Relaxed structures from a DFT study of these cases:
- an N vacancy with added 2 H near the interface of Si3N4 on Si(001)
- an N vacancy near the interface of Si3N4 on Si(001)

They can include metastable forms and reference structures, such as a clean host or a free molecule. Learned potentials proposed many of the starting structures, and made any amorphous part.

A periodic cell (H20N71Si163, charge -1), relaxed in r2SCAN:
254
Lattice="11.5491 0 0 0 11.5491 0 0.5542 0.4135 28.1478" pbc="T T T"
N 6.843 3.522 0.024
Si 6.55 8.94 0.042
N 11.385 5.013 0.079
N 6.549 10.628 0.124
H 0.09 5.979 0.249
N 4.022 3.921 0.461
N 4.15 0.218 0.573
Si 9.703 0.446 0.795
Si 9.911 4.549 0.977
Si 9.703 8.453 0.978
Si 2.463 3.452 1.139
Si 5.625 3.793 1.211
Si 2.543 11.515 1.24
Si 2.812 7.725 1.328
Si 5.641 11.41 1.411
Si 5.205 7.831 1.551
Si 9.961 2.364 2.212
Si 2.12 5.665 2.342
Si 9.764 6.382 2.377
Si 5.879 5.804 2.507
Si 9.623 10.2 2.483
Si 5.987 1.916 2.574
Si 2.163 9.637 2.58
Si 2.262 1.806 2.703
Si 5.715 9.678 2.931
Si 8.032 2.168 3.721
Si 0.184 6.064 3.701
Si 0.199 2.157 3.782
Si 7.868 6.052 3.773
Si 0.098 9.89 3.765
Si 3.962 5.779 3.889
Si 7.822 9.854 3.957
Si 4.142 1.942 4.051
Si 3.84 9.742 4.223
Si 0.19 4.117 5.107
Si 7.932 4.085 5.118
Si 0.173 7.936 5.142
Si 0.17 0.237 5.185
Si 7.896 0.281 5.222
Si 7.857 7.892 5.243
Si 4.052 3.937 5.304
Si 3.955 7.709 5.323
Si 4.006 0.136 5.487
Si 9.838 4.071 6.512
Si 9.82 0.199 6.589
Si 2.07 4.046 6.567
Si 6.027 4.048 6.565
Si 2.028 7.862 6.618
Si 5.938 7.855 6.604
Si 9.818 7.874 6.552
Si 2.017 0.22 6.683
Si 6.014 0.208 6.675
Si 9.827 2.165 7.912
Si 9.832 5.961 7.93
Si 9.825 9.796 7.937
Si 2.05 2.168 7.988
Si 5.988 2.162 7.981
Si 2.07 5.948 7.966
Si 5.986 5.951 7.966
Si 2.078 9.791 7.972
Si 5.982 9.786 7.965
Si 4.021 2.174 9.297
Si 7.927 2.17 9.31
Si 4.027 5.979 9.294
Si 7.917 5.972 9.31
Si 11.725 5.951 9.341
Si 4.032 9.806 9.301
Si 7.904 9.791 9.314
Si 11.729 9.775 9.349
Si 11.699 2.17 9.351
Si 4.033 0.21 10.606
Si 7.915 0.216 10.614
Si 11.732 0.2 10.636
Si 4.022 4.087 10.686
Si 7.906 4.082 10.707
Si 11.735 4.079 10.746
Si 11.748 7.848 10.738
Si 4.041 7.884 10.693
Si 7.919 7.879 10.691
Si 5.971 0.253 11.932
Si 2.12 0.236 11.971
Si 5.949 4.097 12.038
Si 5.987 7.867 12.04
Si 9.823 11.714 11.99
Si 2.134 4.104 12.1
Si 9.815 4.093 12.091
Si 2.138 7.866 12.112
Si 9.815 7.859 12.09
Si 5.903 2.148 13.341
Si 9.847 2.095 13.306
Si 2.099 9.884 13.338
Si 6.053 9.877 13.255
Si 2.164 2.134 13.372
Si 9.86 9.813 13.395
Si 5.934 5.969 13.486
Si 9.792 5.982 13.529
Si 2.167 5.971 13.583
Si 4.114 9.993 14.515
Si 7.885 2.027 14.557
Si 11.767 2.102 14.655
Si 7.916 9.777 14.704
Si 4.035 2.228 14.819
Si 11.771 9.89 14.792
Si 7.827 5.87 14.889
Si 11.727 6.005 14.889
Si 4.113 5.972 15.032
Si 4.134 8.216 15.952
Si 7.969 11.746 15.994
Si 4.131 11.775 16.031
Si 7.873 3.77 16.074
Si 11.74 3.958 16.063
Si 7.778 7.877 16.139
Si 11.79 0.303 16.16
Si 11.838 7.987 16.204
Si 3.987 3.966 16.5
H 9.621 9.788 17.173
Si 9.828 3.222 17.261
Si 9.753 8.293 17.293
Si 9.79 0.747 17.403
Si 2.343 8.549 17.382
Si 2.25 11.622 17.419
Si 6.087 11.694 17.369
Si 5.903 8.525 17.46
Si 6.144 3.254 17.621
Si 1.874 3.511 17.578
N 2.097 10.075 18.249
N 6.085 10.127 18.174
N 6.256 1.56 18.44
H 2.573 1.001 18.522
N 2.741 7.329 18.551
N 5.634 7.361 18.732
H 6.371 6.665 18.814
H 0.393 0.864 18.9
N 9.771 4.031 18.862
H 11.553 7.17 18.937
H 6.821 10.069 18.892
N 6.633 4.327 18.961
N 1.294 4.567 18.994
Si 4.167 6.797 19.406
N 4.004 5.07 19.465
N 11.065 9.893 19.512
Si 1.334 7.262 19.566
Si 9.798 8.658 19.6
Si 9.81 11.12 19.574
Si 8.212 4.052 19.678
Si 11.305 4.183 19.737
Si 1.209 10.106 19.778
N 8.625 9.943 20.067
Si 6.391 1.667 20.201
Si 5.353 4.267 20.196
Si 2.447 4.884 20.279
Si 11.886 1.1 20.364
N 1.615 8.692 20.544
N 7.792 2.607 20.634
N 11.869 2.77 20.61
N 5.078 2.671 20.703
N 10.314 0.561 20.857
N 1.739 6.314 20.883
H 3.966 10.224 20.882
N 1.497 11.448 20.911
N 9.292 7.707 20.992
H 9.707 1.326 21.145
N 8.375 5.03 21.103
H 6.07 8.606 21.077
N 4.153 7.148 21.19
N 10.95 5.016 21.264
N 5.974 0.523 21.494
Si 2.575 7.718 21.538
H 6.492 5.76 21.611
Si 8.305 9.139 21.593
N 5.766 5.057 21.684
Si 9.601 6.107 21.686
N 3.066 4.328 21.819
N 6.579 9.155 21.771
N 3.963 10.362 21.895
Si 11.204 3.454 22.03
Si 8.24 3.585 22.016
Si 4.862 1.753 22.148
Si 4.264 5.671 22.208
Si 5.679 10.536 22.291
Si 2.623 11.424 22.268
N 3.152 1.526 22.379
N 9.731 2.799 22.428
H 11.578 8.721 22.451
Si 2.485 3.06 22.833
H 10.985 11.489 22.817
N 11.299 7.956 23.055
N 2.407 8.069 23.13
N 0.791 2.986 23.191
N 8.94 9.503 23.223
N 9.289 6.383 23.426
N 7.932 3.792 23.74
N 5.421 2.003 23.81
Si 9.807 8.06 23.826
N 10.877 11.476 23.834
N 8.202 0.92 23.86
Si 9.057 2.406 23.933
N 4.2 5.916 23.915
Si 1.096 7.409 23.93
N 2.098 10.81 23.859
N 6.032 10.796 24.004
N 1.343 5.764 24.08
H 4.43 7.901 24.249
Si 9.21 11.05 24.172
Si 2.658 9.216 24.349
Si 6.566 0.855 24.439
N 3.052 3.494 24.376
H 0.572 5.25 24.494
Si 8.373 5.31 24.486
Si 2.805 5.173 24.736
N 4.292 8.789 24.722
Si 11.957 2.712 24.827
Si 0.781 11.506 24.793
N 7.026 6.288 24.889
Si 5.48 5.616 25.013
N 10.249 2.486 25.086
Si 4.446 2.769 25.06
N 1.391 8.392 25.345
Si 5.546 9.748 25.294
N 1.265 1.462 25.54
N 10.084 8.373 25.558
N 5.219 4.113 25.785
N 11.932 4.06 25.887
N 8.79 10.813 25.854
N 9.103 4.872 26.018
N 6.563 0.991 26.186
N 11.88 10.682 26.168
N 3.907 1.708 26.311
Si 10.295 3.708 26.252
N 6.969 8.821 26.29
Si 11.651 9.004 26.274
Si 6.749 7.057 26.446
Si 8.808 9.203 26.355
N 2.796 5.315 26.478
N 4.742 10.56 26.532
N 5.177 6.493 26.57
Si 2.288 1.697 26.937
Si 5.024 0.618 26.999
H 4.029 10.02 27.004
Si 7.992 11.921 27.025
Si 1.399 4.554 27.146
Si 4.423 5.039 27.063
H 10.262 3.256 27.641
Si 8.571 5.073 27.683
N 7.773 6.569 27.693
Si 11.991 11.05 27.839
N 9.028 1.313 27.891
N 2.04 3.165 27.934
H 2.987 8.327 28.045
N 11.596 9.217 28.045
N 2.028 11.867 28.001
H 7.733 2.967 28.114
H 8.366 7.302 28.074
N 8.832 8.986 28.068

A periodic cell (H20N71Si163, charge -1), relaxed in r2SCAN:
254
Lattice="11.5491 0 0 0 11.5491 0 0.5542 0.4135 28.1478" pbc="T T T"
N 6.844 3.519 0.022
Si 6.554 8.938 0.045
N 11.385 5.01 0.078
N 6.551 10.627 0.123
H 0.092 5.975 0.252
N 4.023 3.917 0.462
N 4.152 0.216 0.573
Si 9.704 0.443 0.797
Si 9.913 4.544 0.978
Si 9.705 8.45 0.979
Si 2.464 3.448 1.14
Si 5.627 3.788 1.212
Si 2.544 11.51 1.238
Si 2.813 7.719 1.325
Si 5.641 11.407 1.411
Si 5.206 7.826 1.548
Si 9.963 2.358 2.214
Si 2.121 5.659 2.34
Si 9.765 6.377 2.377
Si 5.88 5.799 2.506
Si 9.624 10.195 2.484
Si 5.989 1.911 2.574
Si 2.164 9.63 2.577
Si 2.263 1.798 2.701
Si 5.715 9.672 2.929
Si 8.034 2.16 3.72
Si 0.185 6.054 3.699
Si 0.201 2.145 3.782
Si 7.87 6.044 3.772
Si 0.099 9.88 3.765
Si 3.963 5.769 3.887
Si 4.143 1.931 4.049
Si 7.822 9.845 3.955
Si 3.84 9.732 4.221
Si 0.193 4.105 5.104
Si 7.934 4.075 5.115
Si 0.174 7.925 5.141
Si 0.171 0.224 5.187
Si 7.897 0.271 5.221
Si 7.856 7.884 5.241
Si 4.052 3.926 5.3
Si 3.954 7.699 5.32
Si 4.007 0.124 5.487
Si 9.842 4.056 6.506
Si 9.817 7.861 6.55
Si 9.818 0.185 6.589
Si 2.071 4.032 6.564
Si 6.027 4.034 6.559
Si 2.028 7.848 6.617
Si 5.937 7.842 6.601
Si 2.018 0.207 6.684
Si 6.015 0.194 6.675
Si 9.829 2.153 7.909
Si 9.835 5.943 7.921
Si 9.822 9.781 7.938
Si 2.052 2.155 7.987
Si 5.988 2.15 7.977
Si 2.071 5.933 7.964
Si 5.984 5.934 7.958
Si 2.078 9.776 7.971
Si 5.981 9.77 7.966
Si 4.023 2.159 9.297
Si 7.927 2.153 9.306
Si 11.7 2.157 9.349
Si 7.917 5.943 9.295
Si 11.725 5.938 9.336
Si 4.029 5.964 9.292
Si 4.032 9.791 9.301
Si 7.902 9.764 9.318
Si 11.728 9.762 9.347
Si 4.035 0.195 10.606
Si 7.915 0.199 10.605
Si 11.734 0.188 10.634
Si 4.023 4.073 10.684
Si 7.902 4.063 10.706
Si 11.733 4.068 10.742
Si 7.916 7.835 10.681
Si 11.746 7.835 10.732
Si 4.04 7.866 10.691
Si 5.976 0.225 11.928
Si 2.122 0.222 11.971
Si 5.945 4.071 12.043
Si 5.989 7.837 12.033
Si 9.82 11.693 11.982
Si 2.131 4.092 12.094
Si 9.812 4.075 12.09
Si 9.81 7.83 12.079
Si 2.135 7.864 12.105
Si 6.062 9.843 13.24
Si 5.901 2.117 13.342
Si 9.841 2.075 13.301
Si 2.106 9.873 13.342
Si 2.164 2.125 13.369
Si 9.847 9.785 13.373
Si 5.934 5.946 13.493
Si 9.794 5.961 13.535
Si 2.16 5.964 13.57
Si 4.134 10.001 14.498
Si 7.883 2.003 14.557
Si 11.768 2.054 14.644
Si 7.914 9.764 14.698
Si 4.032 2.192 14.819
Si 11.752 9.866 14.762
Si 7.829 5.862 14.898
Si 11.737 5.999 14.9
Si 4.098 6 15.023
Si 11.687 3.925 16.036
Si 4.138 8.241 15.957
Si 7.954 11.728 15.999
Si 11.796 0.238 16.123
Si 7.874 3.752 16.067
Si 7.784 7.873 16.145
Si 4.079 11.747 16.055
Si 11.847 7.999 16.213
Si 4.065 3.984 16.448
H 9.618 9.785 17.18
Si 9.808 3.188 17.275
Si 9.758 8.291 17.301
Si 9.797 0.712 17.39
Si 2.352 8.604 17.395
Si 6.061 11.687 17.366
Si 1.904 3.743 17.531
Si 5.911 8.526 17.464
Si 2.22 11.69 17.455
Si 6.164 3.242 17.627
H 2.043 2.26 17.899
N 6.084 10.125 18.184
N 2.089 10.104 18.283
N 6.255 1.56 18.439
N 2.75 7.352 18.551
N 5.64 7.359 18.734
H 6.375 6.661 18.814
H 0.439 0.88 18.89
N 9.765 4.028 18.861
H 11.566 7.186 18.939
H 6.83 10.074 18.892
N 6.632 4.327 18.961
N 1.293 4.591 18.993
Si 4.17 6.808 19.408
N 3.998 5.076 19.463
N 11.063 9.899 19.531
Si 1.344 7.298 19.57
Si 9.797 8.667 19.608
Si 9.806 11.127 19.573
Si 8.207 4.055 19.683
Si 11.295 4.195 19.735
Si 1.208 10.124 19.794
N 8.622 9.95 20.074
Si 6.388 1.668 20.201
Si 5.349 4.27 20.195
Si 2.448 4.905 20.294
Si 11.889 1.115 20.359
N 7.788 2.611 20.637
N 11.881 2.79 20.6
N 1.621 8.712 20.562
N 5.075 2.674 20.703
N 10.314 0.584 20.844
N 1.738 6.333 20.88
H 3.967 10.247 20.879
N 1.492 11.467 20.924
N 9.289 7.712 20.997
H 9.702 1.347 21.127
N 8.375 5.035 21.104
H 6.073 8.617 21.071
N 4.156 7.153 21.193
N 10.95 5.027 21.258
N 5.974 0.526 21.494
Si 2.581 7.732 21.546
H 6.494 5.764 21.606
Si 8.303 9.144 21.598
N 5.766 5.062 21.68
Si 9.598 6.115 21.688
N 3.065 4.339 21.823
N 6.577 9.158 21.774
N 3.961 10.369 21.894
Si 11.209 3.464 22.027
Si 8.24 3.589 22.018
Si 4.864 1.756 22.151
Si 4.269 5.68 22.214
Si 5.678 10.54 22.292
Si 2.622 11.432 22.274
N 3.155 1.534 22.384
N 9.736 2.81 22.425
H 11.582 8.722 22.452
Si 2.488 3.066 22.836
H 10.989 11.494 22.816
N 11.303 7.959 23.058
N 2.414 8.069 23.139
N 0.794 2.992 23.188
N 8.941 9.506 23.226
N 9.291 6.385 23.428
N 7.934 3.794 23.741
N 5.425 2.007 23.811
Si 9.81 8.062 23.828
N 10.879 11.478 23.833
N 8.205 0.923 23.858
Si 9.062 2.409 23.931
N 4.205 5.919 23.919
Si 1.099 7.412 23.934
N 2.101 10.811 23.863
N 6.034 10.8 24.005
N 1.345 5.766 24.082
Si 9.212 11.052 24.173
H 4.434 7.903 24.251
Si 6.57 0.858 24.441
N 3.054 3.499 24.378
Si 2.662 9.219 24.356
H 0.577 5.253 24.503
Si 8.377 5.311 24.488
Si 2.809 5.177 24.74
N 4.297 8.791 24.724
Si 11.96 2.715 24.825
Si 0.781 11.507 24.794
N 7.029 6.288 24.891
Si 5.484 5.616 25.018
N 10.253 2.488 25.083
Si 4.448 2.77 25.061
N 1.394 8.395 25.349
Si 5.552 9.75 25.295
N 1.267 1.463 25.537
N 10.086 8.374 25.559
N 5.222 4.113 25.787
N 11.936 4.061 25.885
N 8.791 10.814 25.853
N 9.107 4.871 26.02
N 6.566 0.993 26.186
N 11.877 10.684 26.169
N 3.909 1.707 26.31
Si 10.299 3.707 26.252
N 6.973 8.821 26.289
Si 11.652 9.006 26.277
Si 6.753 7.057 26.449
Si 8.81 9.204 26.356
N 2.799 5.316 26.481
N 4.745 10.561 26.532
N 5.181 6.493 26.573
Si 2.289 1.696 26.936
Si 5.027 0.619 27
H 4.037 10.019 27.008
Si 7.994 11.921 27.026
Si 1.401 4.553 27.148
Si 4.426 5.038 27.067
H 10.268 3.251 27.64
Si 8.573 5.07 27.685
N 7.779 6.569 27.693
Si 11.992 11.05 27.841
N 9.031 1.312 27.892
N 2.042 3.163 27.933
H 2.989 8.322 28.042
N 11.599 9.217 28.046
N 2.03 11.865 27.998
H 7.734 2.964 28.112
H 8.372 7.3 28.076
N 8.835 8.986 28.068

A periodic cell (H20N71Si163, net moment 1 μB), relaxed in r2SCAN:
254
Lattice="11.5491 0 0 0 11.5491 0 0.5542 0.4135 28.1478" pbc="T T T"
N 6.843 3.521 0.026
Si 6.552 8.941 0.05
N 11.385 5.013 0.082
N 6.549 10.629 0.127
H 0.088 5.981 0.25
N 4.023 3.92 0.465
N 4.151 0.218 0.577
Si 9.704 0.445 0.799
Si 9.913 4.547 0.982
Si 9.704 8.451 0.983
Si 2.464 3.451 1.144
Si 5.627 3.791 1.214
Si 2.544 11.513 1.243
Si 2.809 7.721 1.328
Si 5.641 11.409 1.415
Si 5.203 7.829 1.552
Si 9.962 2.361 2.216
Si 2.119 5.661 2.342
Si 9.763 6.38 2.38
Si 5.878 5.802 2.508
Si 9.623 10.198 2.486
Si 5.988 1.914 2.577
Si 2.162 9.633 2.58
Si 2.262 1.802 2.706
Si 5.713 9.675 2.933
Si 8.033 2.164 3.722
Si 0.183 6.059 3.701
Si 0.199 2.151 3.785
Si 7.867 6.048 3.773
Si 0.097 9.885 3.766
Si 3.961 5.774 3.888
Si 7.821 9.849 3.957
Si 4.143 1.936 4.053
Si 3.838 9.736 4.223
Si 0.189 4.112 5.106
Si 7.931 4.08 5.116
Si 0.171 7.93 5.141
Si 0.169 0.229 5.187
Si 7.895 0.276 5.222
Si 7.855 7.888 5.242
Si 4.051 3.932 5.302
Si 3.953 7.703 5.321
Si 4.005 0.129 5.489
Si 9.836 4.064 6.509
Si 9.817 0.191 6.59
Si 2.068 4.039 6.564
Si 6.025 4.041 6.561
Si 5.936 7.848 6.601
Si 2.026 7.855 6.615
Si 9.815 7.868 6.55
Si 2.016 0.213 6.683
Si 6.014 0.2 6.676
Si 9.825 2.159 7.909
Si 9.83 5.953 7.925
Si 9.82 9.786 7.938
Si 2.048 2.162 7.985
Si 5.986 2.156 7.977
Si 2.067 5.941 7.961
Si 5.982 5.943 7.961
Si 2.076 9.782 7.97
Si 5.98 9.775 7.965
Si 4.02 2.167 9.293
Si 7.925 2.161 9.306
Si 11.697 2.163 9.346
Si 11.723 5.944 9.334
Si 4.025 5.971 9.289
Si 7.913 5.959 9.302
Si 4.03 9.796 9.298
Si 7.9 9.775 9.318
Si 11.727 9.766 9.345
Si 4.032 0.202 10.598
Si 7.913 0.207 10.606
Si 11.73 0.193 10.629
Si 4.02 4.08 10.68
Si 7.903 4.073 10.702
Si 11.731 4.073 10.739
Si 11.743 7.838 10.731
Si 4.038 7.873 10.69
Si 7.913 7.855 10.693
Si 5.97 0.24 11.922
Si 2.119 0.226 11.961
Si 5.945 4.087 12.034
Si 5.979 7.852 12.044
Si 9.82 11.702 11.98
Si 2.129 4.098 12.089
Si 9.812 4.085 12.086
Si 9.814 7.843 12.088
Si 2.133 7.86 12.103
Si 6.056 9.866 13.246
Si 5.907 2.135 13.328
Si 9.837 2.084 13.291
Si 2.099 9.876 13.33
Si 2.165 2.128 13.357
Si 9.848 9.8 13.382
Si 5.933 5.952 13.494
Si 9.789 5.968 13.533
Si 2.158 5.962 13.574
Si 4.118 9.981 14.499
Si 7.882 2.014 14.551
Si 11.765 2.075 14.629
Si 7.912 9.767 14.701
Si 4.037 2.207 14.802
Si 11.759 9.865 14.766
Si 7.827 5.867 14.898
Si 11.732 6.007 14.896
Si 4.096 5.987 15.025
Si 11.675 3.928 16.037
Si 4.14 8.226 15.962
Si 7.956 11.736 15.989
Si 4.136 11.756 16.02
Si 11.751 0.27 16.122
Si 7.872 3.758 16.066
Si 7.782 7.875 16.145
Si 11.84 7.994 16.218
Si 4.069 3.958 16.474
H 9.621 9.791 17.172
Si 9.801 3.192 17.279
Si 9.754 8.297 17.302
Si 9.775 0.722 17.404
Si 2.351 8.583 17.389
Si 2.223 11.626 17.353
Si 6.085 11.689 17.376
Si 1.903 3.776 17.494
Si 5.912 8.525 17.468
Si 6.174 3.237 17.639
N 6.087 10.127 18.182
H 2.466 1.166 18.342
N 2.106 10.125 18.258
N 6.262 1.558 18.445
N 2.747 7.347 18.546
N 5.638 7.362 18.736
H 6.384 6.68 18.84
H 0.381 0.88 18.909
N 9.767 4.024 18.863
H 11.569 7.164 18.922
H 6.82 10.072 18.904
N 6.637 4.326 18.963
N 1.31 4.53 18.994
Si 4.17 6.804 19.411
N 4.003 5.072 19.455
N 11.068 9.898 19.514
Si 1.341 7.293 19.565
Si 9.795 8.664 19.61
Si 9.807 11.121 19.584
Si 8.21 4.054 19.693
Si 11.293 4.176 19.744
Si 1.209 10.127 19.788
N 8.625 9.947 20.073
Si 6.392 1.667 20.214
Si 5.352 4.269 20.199
Si 2.46 4.891 20.294
Si 11.881 1.107 20.378
N 1.628 8.709 20.541
N 7.792 2.61 20.641
N 11.874 2.778 20.612
N 5.076 2.672 20.703
N 10.31 0.571 20.858
N 1.737 6.322 20.864
H 3.973 10.247 20.88
N 1.499 11.465 20.914
N 9.29 7.709 20.993
N 8.379 5.033 21.109
H 6.074 8.618 21.071
H 9.701 1.329 21.163
N 4.151 7.149 21.19
N 10.954 5.021 21.258
N 5.973 0.524 21.497
Si 2.577 7.726 21.542
H 6.499 5.762 21.611
Si 8.305 9.141 21.604
N 5.767 5.065 21.679
Si 9.603 6.114 21.693
N 3.07 4.335 21.823
N 6.579 9.159 21.772
N 3.963 10.367 21.895
Si 11.208 3.462 22.039
Si 8.243 3.588 22.027
Si 4.864 1.756 22.157
Si 4.271 5.679 22.22
Si 5.679 10.537 22.3
Si 2.627 11.43 22.279
N 3.154 1.533 22.381
N 9.736 2.804 22.431
H 11.579 8.746 22.487
Si 2.489 3.064 22.843
H 10.99 11.482 22.823
N 11.299 7.953 23.053
N 2.405 8.07 23.131
N 0.795 2.99 23.194
N 8.943 9.504 23.226
N 9.293 6.382 23.43
N 7.935 3.793 23.745
N 5.424 2.006 23.813
Si 9.809 8.06 23.836
N 10.88 11.475 23.838
N 8.204 0.922 23.861
Si 9.061 2.407 23.94
N 4.205 5.921 23.921
Si 1.095 7.408 23.935
N 2.098 10.81 23.86
N 6.034 10.798 24.008
N 1.346 5.763 24.079
Si 9.212 11.052 24.179
H 4.433 7.9 24.254
Si 6.57 0.856 24.446
N 3.058 3.5 24.379
Si 2.66 9.217 24.355
H 0.581 5.251 24.509
Si 8.377 5.311 24.495
Si 2.809 5.177 24.744
N 4.294 8.792 24.719
Si 11.961 2.714 24.833
Si 0.782 11.508 24.799
N 7.03 6.291 24.893
Si 5.485 5.618 25.022
N 10.254 2.488 25.088
Si 4.45 2.771 25.068
N 1.391 8.394 25.345
Si 5.549 9.748 25.3
N 1.27 1.463 25.54
N 10.085 8.375 25.562
N 5.222 4.115 25.79
N 11.937 4.063 25.888
N 8.791 10.815 25.857
N 9.107 4.871 26.024
N 6.565 0.992 26.189
N 11.883 10.682 26.173
N 3.909 1.709 26.314
Si 10.3 3.709 26.258
N 6.971 8.822 26.293
Si 11.653 9.005 26.281
Si 8.809 9.205 26.361
N 2.799 5.318 26.483
Si 6.753 7.06 26.453
N 4.741 10.561 26.533
N 5.18 6.495 26.574
Si 2.29 1.698 26.942
Si 5.026 0.619 27.004
H 4.032 10.02 27.011
Si 7.993 11.923 27.031
Si 4.426 5.041 27.07
Si 1.401 4.556 27.152
H 10.271 3.252 27.646
Si 8.572 5.072 27.69
N 7.778 6.57 27.697
Si 11.993 11.05 27.845
N 9.031 1.315 27.894
N 2.042 3.166 27.938
H 2.986 8.324 28.045
N 11.598 9.217 28.049
N 2.03 11.868 28.004
H 7.734 2.966 28.117
H 8.37 7.301 28.082
N 8.834 8.987 28.072
